Relaxed structures from a DFT study of Se on Sn's site in free-standing monolayer 1T-SnSe2

They can include metastable forms and reference structures, such as a clean host or a free molecule. Learned potentials proposed many of the starting structures, and made any amorphous part.

A slab (Se73Sn35), relaxed in rev-vdW-DF2:
108
Lattice="23.0873 0 0 -11.5437 19.9942 0 0 0 19" pbc="T T F"
Se 1.89 1.09 7.913
Se 5.751 1.103 7.897
Se 9.613 1.103 7.897
Se 13.473 1.103 7.896
Se 17.336 1.103 7.895
Se 21.199 1.089 7.913
Se 0 4.444 7.911
Se 3.831 4.428 7.897
Se 7.69 4.44 7.885
Se 11.543 4.439 7.882
Se 15.397 4.44 7.884
Se 19.257 4.428 7.895
Se -1.916 7.777 7.912
Se 1.917 7.776 7.912
Se 5.762 7.774 7.896
Se 9.616 7.777 7.882
Se 13.471 7.777 7.882
Se 17.325 7.774 7.895
Se -3.843 11.111 7.912
Se 0 11.108 7.919
Se 3.843 11.111 7.911
Se 7.692 11.117 7.895
Se 11.544 11.114 7.884
Se 15.395 11.117 7.896
Se -5.768 14.447 7.914
Se -1.924 14.441 7.92
Se 1.924 14.441 7.919
Se 5.767 14.446 7.912
Se 9.624 14.462 7.895
Se 13.463 14.463 7.897
Se -7.695 17.772 7.914
Se -3.851 17.766 7.914
Se 0 17.767 7.913
Se 3.851 17.766 7.912
Se 7.696 17.772 7.912
Se 11.544 17.815 7.915
Sn 3.827 0 9.505
Sn 7.687 0 9.503
Sn 11.544 0 9.501
Sn 15.4 0 9.5
Sn 19.26 0 9.503
Sn -1.912 3.314 9.505
Sn 1.912 3.313 9.505
Sn 5.767 3.33 9.488
Sn 9.618 3.331 9.484
Sn 13.47 3.331 9.483
Sn 17.32 3.33 9.486
Sn -3.843 6.657 9.5
Sn 0 6.659 9.516
Sn 3.843 6.657 9.501
Sn 7.693 6.663 9.484
Sn 11.544 6.665 9.478
Sn 15.394 6.664 9.483
Sn -5.772 9.997 9.5
Sn -1.924 9.995 9.516
Sn 1.924 9.995 9.516
Sn 5.771 9.997 9.499
Sn 9.619 9.999 9.483
Sn 13.468 9.999 9.483
Sn -7.699 13.337 9.502
Sn -3.85 13.331 9.517
Sn 0 13.329 9.52
Sn 3.85 13.33 9.516
Sn 7.7 13.337 9.5
Sn 11.544 13.334 9.487
Sn -9.629 16.678 9.506
Sn -5.775 16.665 9.519
Sn -1.926 16.663 9.518
Sn 1.926 16.663 9.516
Sn 5.775 16.664 9.516
Sn 9.628 16.679 9.505
Se 11.543 19.992 9.505
Se 0 2.189 11.098
Se 3.849 2.222 11.095
Se 7.694 2.229 11.09
Se 11.544 2.227 11.088
Se 15.394 2.229 11.088
Se 19.238 2.222 11.093
Se -1.922 5.536 11.108
Se 1.921 5.536 11.108
Se 5.777 5.549 11.089
Se 17.311 5.549 11.088
Se 9.62 5.554 11.08
Se 13.467 5.554 11.08
Se -3.852 8.878 11.104
Se 0 8.882 11.116
Se 3.852 8.879 11.104
Se 7.7 8.884 11.087
Se 11.544 8.886 11.08
Se 15.387 8.884 11.087
Se -5.78 12.219 11.105
Se -1.926 12.217 11.117
Se 1.927 12.217 11.117
Se 5.781 12.219 11.104
Se 9.626 12.217 11.089
Se 13.46 12.217 11.089
Se 11.543 15.55 11.094
Se -7.711 15.563 11.111
Se -3.852 15.553 11.118
Se 0 15.554 11.118
Se 3.852 15.553 11.116
Se 7.71 15.562 11.108
Se -9.652 18.902 11.097
Se -5.79 18.891 11.111
Se -1.929 18.891 11.106
Se 1.929 18.891 11.105
Se 5.79 18.891 11.108
Se 9.651 18.901 11.097

A slab (Se73Sn35, charge -1, net moment 1 μB), relaxed in r2SCAN+rVV10:
108
Lattice="22.8928 0 0 -11.4464 19.8258 0 0 0 19" pbc="T T F"
Se 1.866 1.082 7.927
Se 5.717 1.095 7.913
Se 9.524 1.095 7.915
Se 13.369 1.095 7.915
Se 17.176 1.095 7.914
Se 21.026 1.083 7.926
Se 0 4.395 7.921
Se 3.802 4.394 7.911
Se 7.627 4.392 7.9
Se 11.447 4.403 7.9
Se 15.266 4.392 7.9
Se 19.091 4.394 7.911
Se -1.911 7.715 7.928
Se 1.911 7.715 7.928
Se 5.706 7.713 7.913
Se 9.546 7.716 7.9
Se 13.347 7.716 7.9
Se 17.187 7.713 7.912
Se -3.811 11.008 7.934
Se 0 11.018 7.944
Se 3.811 11.008 7.935
Se 7.628 11.025 7.92
Se 11.446 11.011 7.907
Se 15.265 11.024 7.919
Se -5.729 14.326 7.937
Se -1.897 14.321 7.947
Se 1.897 14.321 7.947
Se 5.728 14.326 7.938
Se 9.533 14.341 7.921
Se 13.36 14.34 7.92
Se -7.63 17.61 7.932
Se -3.817 17.616 7.937
Se 0 17.604 7.938
Se 3.817 17.616 7.938
Se 7.63 17.609 7.932
Se 11.447 17.659 7.935
Se 0.002 -0.001 9.499
Sn 3.797 -0.001 9.499
Sn 7.623 -0.001 9.499
Sn 11.447 -0.001 9.5
Sn 15.27 -0.001 9.5
Sn 19.098 -0.001 9.499
Sn -1.898 3.285 9.492
Sn 1.898 3.286 9.493
Sn 5.72 3.3 9.48
Sn 9.537 3.302 9.478
Sn 13.356 3.302 9.479
Sn 17.173 3.3 9.481
Sn -3.812 6.6 9.494
Sn 0 6.602 9.506
Sn 3.812 6.6 9.494
Sn 7.63 6.607 9.478
Sn 11.446 6.608 9.474
Sn 15.263 6.606 9.479
Sn -5.723 9.912 9.499
Sn -1.908 9.91 9.514
Sn 1.908 9.91 9.515
Sn 5.723 9.912 9.499
Sn 9.539 9.915 9.484
Sn 13.354 9.914 9.483
Sn -7.635 13.224 9.503
Sn -3.817 13.218 9.52
Sn 0 13.217 9.526
Sn 3.817 13.218 9.521
Sn 7.635 13.224 9.504
Sn 11.446 13.222 9.491
Sn -9.548 16.538 9.505
Sn -5.727 16.524 9.518
Sn -1.909 16.522 9.521
Sn 1.909 16.522 9.522
Sn 5.727 16.524 9.518
Sn 9.548 16.539 9.506
Se 0 2.167 11.064
Se 3.817 2.215 11.066
Se 7.629 2.208 11.061
Se 11.446 2.22 11.063
Se 15.264 2.208 11.062
Se 19.076 2.215 11.067
Se -1.914 5.484 11.076
Se 1.914 5.484 11.077
Se 5.717 5.498 11.06
Se 9.549 5.503 11.053
Se 13.344 5.503 11.053
Se 17.175 5.498 11.06
Se -3.819 8.8 11.078
Se 0 8.813 11.09
Se 3.819 8.8 11.078
Se 7.635 8.816 11.064
Se 11.446 8.807 11.055
Se 15.257 8.816 11.064
Se -5.741 12.111 11.085
Se -1.901 12.108 11.098
Se 1.901 12.108 11.099
Se 5.741 12.111 11.086
Se 9.535 12.11 11.07
Se 13.358 12.11 11.069
Se -7.645 15.43 11.086
Se -3.82 15.432 11.099
Se 0 15.421 11.1
Se 3.82 15.432 11.1
Se 7.645 15.43 11.087
Se 11.447 15.429 11.076
Se -9.579 18.741 11.073
Se -5.73 18.729 11.085
Se -1.923 18.73 11.085
Se 1.923 18.73 11.086
Se 5.73 18.729 11.086
Se 9.578 18.74 11.074

A slab (Se73Sn35, charge -1, net moment 1 μB), relaxed in rev-vdW-DF2:
108
Lattice="23.0873 0 0 -11.5437 19.9942 0 0 0 19" pbc="T T F"
Se 1.879 1.092 7.906
Se 5.764 1.106 7.892
Se 9.604 1.107 7.894
Se 13.484 1.107 7.895
Se 17.324 1.105 7.893
Se 21.208 1.093 7.905
Se 0 4.433 7.906
Se 3.832 4.431 7.894
Se 7.692 4.43 7.886
Se 11.544 4.442 7.888
Se 15.396 4.43 7.886
Se 19.255 4.431 7.894
Se -1.927 7.778 7.909
Se 1.927 7.778 7.909
Se 5.753 7.776 7.896
Se 9.628 7.781 7.888
Se 13.46 7.781 7.888
Se 17.334 7.776 7.896
Se -3.845 11.099 7.907
Se 0 11.109 7.914
Se 3.845 11.099 7.908
Se 7.693 11.117 7.898
Se 11.544 11.102 7.888
Se 15.394 11.117 7.898
Se -5.779 14.449 7.908
Se -1.914 14.443 7.912
Se 1.914 14.443 7.913
Se 5.779 14.449 7.909
Se 9.614 14.465 7.895
Se 13.473 14.464 7.894
Se -7.696 17.76 7.907
Se -3.851 17.768 7.908
Se 0 17.756 7.906
Se 3.851 17.768 7.909
Se 7.696 17.759 7.908
Se 11.543 17.812 7.911
Se 0.002 0 9.498
Sn 3.826 -0.001 9.501
Sn 7.687 -0.001 9.499
Sn 11.544 -0.001 9.499
Sn 15.4 -0.001 9.5
Sn 19.263 -0.001 9.501
Sn -1.915 3.313 9.498
Sn 1.915 3.314 9.499
Sn 5.768 3.327 9.486
Sn 9.618 3.33 9.488
Sn 13.469 3.33 9.488
Sn 17.32 3.327 9.487
Sn -3.844 6.656 9.501
Sn 0 6.657 9.514
Sn 3.844 6.656 9.501
Sn 7.694 6.662 9.489
Sn 11.544 6.664 9.488
Sn 15.394 6.662 9.489
Sn -5.772 9.996 9.5
Sn -1.924 9.993 9.511
Sn 1.924 9.993 9.511
Sn 5.772 9.996 9.501
Sn 9.62 9.999 9.49
Sn 13.468 9.999 9.49
Sn -7.7 13.336 9.5
Sn -3.85 13.33 9.511
Sn 0 13.329 9.513
Sn 3.85 13.33 9.512
Sn 7.7 13.337 9.5
Sn 11.543 13.336 9.487
Sn -9.629 16.679 9.503
Sn -5.776 16.665 9.513
Sn -1.926 16.663 9.511
Sn 1.926 16.663 9.511
Sn 5.776 16.665 9.514
Sn 9.629 16.68 9.505
Se 0 2.179 11.089
Se 3.849 2.233 11.093
Se 7.693 2.224 11.09
Se 11.543 2.236 11.093
Se 15.394 2.225 11.091
Se 19.239 2.233 11.094
Se -1.93 5.528 11.107
Se 1.93 5.529 11.107
Se 5.765 5.543 11.091
Se 9.629 5.549 11.088
Se 13.458 5.549 11.088
Se 17.322 5.543 11.092
Se -3.85 8.876 11.103
Se 0 8.891 11.113
Se 3.85 8.876 11.103
Se 7.699 8.893 11.094
Se 11.544 8.884 11.087
Se 15.389 8.893 11.094
Se -5.79 12.217 11.105
Se -1.916 12.212 11.113
Se 1.916 12.212 11.113
Se 5.79 12.216 11.105
Se 9.617 12.215 11.093
Se 13.471 12.215 11.092
Se -7.711 15.562 11.107
Se -3.852 15.564 11.114
Se 0 15.551 11.111
Se 3.852 15.563 11.114
Se 7.711 15.562 11.108
Se 11.544 15.559 11.096
Se -9.666 18.902 11.093
Se -5.779 18.887 11.107
Se -1.94 18.886 11.104
Se 1.94 18.886 11.104
Se 5.779 18.887 11.107
Se 9.665 18.9 11.096

A slab (Se73Sn35, charge -2), relaxed in rev-vdW-DF2:
108
Lattice="23.0873 0 0 -11.5437 19.9942 0 0 0 19" pbc="T T F"
Se 1.884 1.073 7.907
Se 5.758 1.106 7.895
Se 9.615 1.084 7.895
Se 13.48 1.105 7.896
Se 17.339 1.083 7.894
Se 21.208 1.091 7.91
Se 3.855 4.449 7.895
Se 19.281 4.443 7.899
Se -0.015 4.46 7.912
Se 7.675 4.454 7.883
Se 11.567 4.454 7.884
Se 15.383 4.452 7.886
Se 5.761 7.749 7.893
Se -1.916 7.755 7.915
Se 1.923 7.776 7.915
Se 9.623 7.774 7.883
Se 13.473 7.752 7.883
Se 17.333 7.772 7.901
Se -3.859 11.122 7.909
Se 0.021 11.122 7.915
Se 3.824 11.122 7.903
Se 7.714 11.131 7.887
Se 11.528 11.122 7.877
Se 15.418 11.129 7.893
Se -5.768 14.427 7.907
Se -1.92 14.441 7.915
Se 1.923 14.418 7.91
Se 5.772 14.445 7.903
Se 9.622 14.436 7.883
Se 13.47 14.461 7.889
Se -7.712 17.787 7.902
Se -3.832 17.783 7.908
Se -0.017 17.781 7.906
Se 3.871 17.782 7.905
Se 7.677 17.785 7.901
Se 11.562 17.833 7.902
Se 0.005 0.001 9.5
Sn 3.827 0.004 9.5
Sn 7.688 0.003 9.501
Sn 11.548 0.001 9.5
Sn 15.406 0 9.499
Sn 19.269 -0.002 9.503
Sn -1.905 3.313 9.51
Sn 1.917 3.317 9.507
Sn 5.77 3.333 9.488
Sn 9.621 3.333 9.487
Sn 13.475 3.332 9.488
Sn 17.327 3.329 9.49
Sn -3.837 6.657 9.507
Sn 0.006 6.662 9.523
Sn 3.848 6.66 9.505
Sn 7.697 6.666 9.487
Sn 11.548 6.666 9.483
Sn 15.399 6.664 9.49
Sn -5.768 9.998 9.502
Sn -1.92 9.997 9.519
Sn 1.929 9.996 9.516
Sn 5.776 9.999 9.497
Sn 9.622 10.001 9.481
Sn 13.471 10 9.483
Sn -7.699 13.34 9.498
Sn -3.848 13.333 9.514
Sn 0.003 13.331 9.516
Sn 3.854 13.331 9.509
Sn 7.703 13.337 9.492
Sn 11.545 13.335 9.478
Sn -9.631 16.683 9.495
Sn -5.776 16.668 9.514
Sn -1.924 16.665 9.513
Sn 1.929 16.664 9.511
Sn 5.78 16.664 9.51
Sn 9.633 16.681 9.494
Se -0.01 2.164 11.1
Se 3.874 2.213 11.099
Se 7.679 2.216 11.094
Se 11.567 2.216 11.094
Se 15.382 2.214 11.094
Se 19.262 2.209 11.101
Se -1.918 5.537 11.115
Se 1.931 5.562 11.117
Se 5.779 5.552 11.093
Se 9.627 5.579 11.087
Se 13.469 5.556 11.086
Se 17.319 5.569 11.097
Se -3.866 8.868 11.111
Se 0.025 8.875 11.123
Se 3.837 8.867 11.109
Se 7.726 8.874 11.092
Se 11.528 8.875 11.084
Se 15.41 8.875 11.095
Se -5.781 12.225 11.104
Se -1.921 12.245 11.118
Se 1.928 12.222 11.113
Se 5.789 12.247 11.102
Se 9.627 12.22 11.084
Se 13.466 12.241 11.088
Se -3.831 15.545 11.117
Se -0.016 15.542 11.116
Se 3.875 15.542 11.114
Se 7.695 15.546 11.103
Se 11.565 15.537 11.09
Se -7.729 15.555 11.106
Se -9.659 18.908 11.092
Se -5.788 18.914 11.109
Se -1.929 18.893 11.104
Se 1.936 18.913 11.105
Se 5.792 18.89 11.105
Se 9.664 18.922 11.094
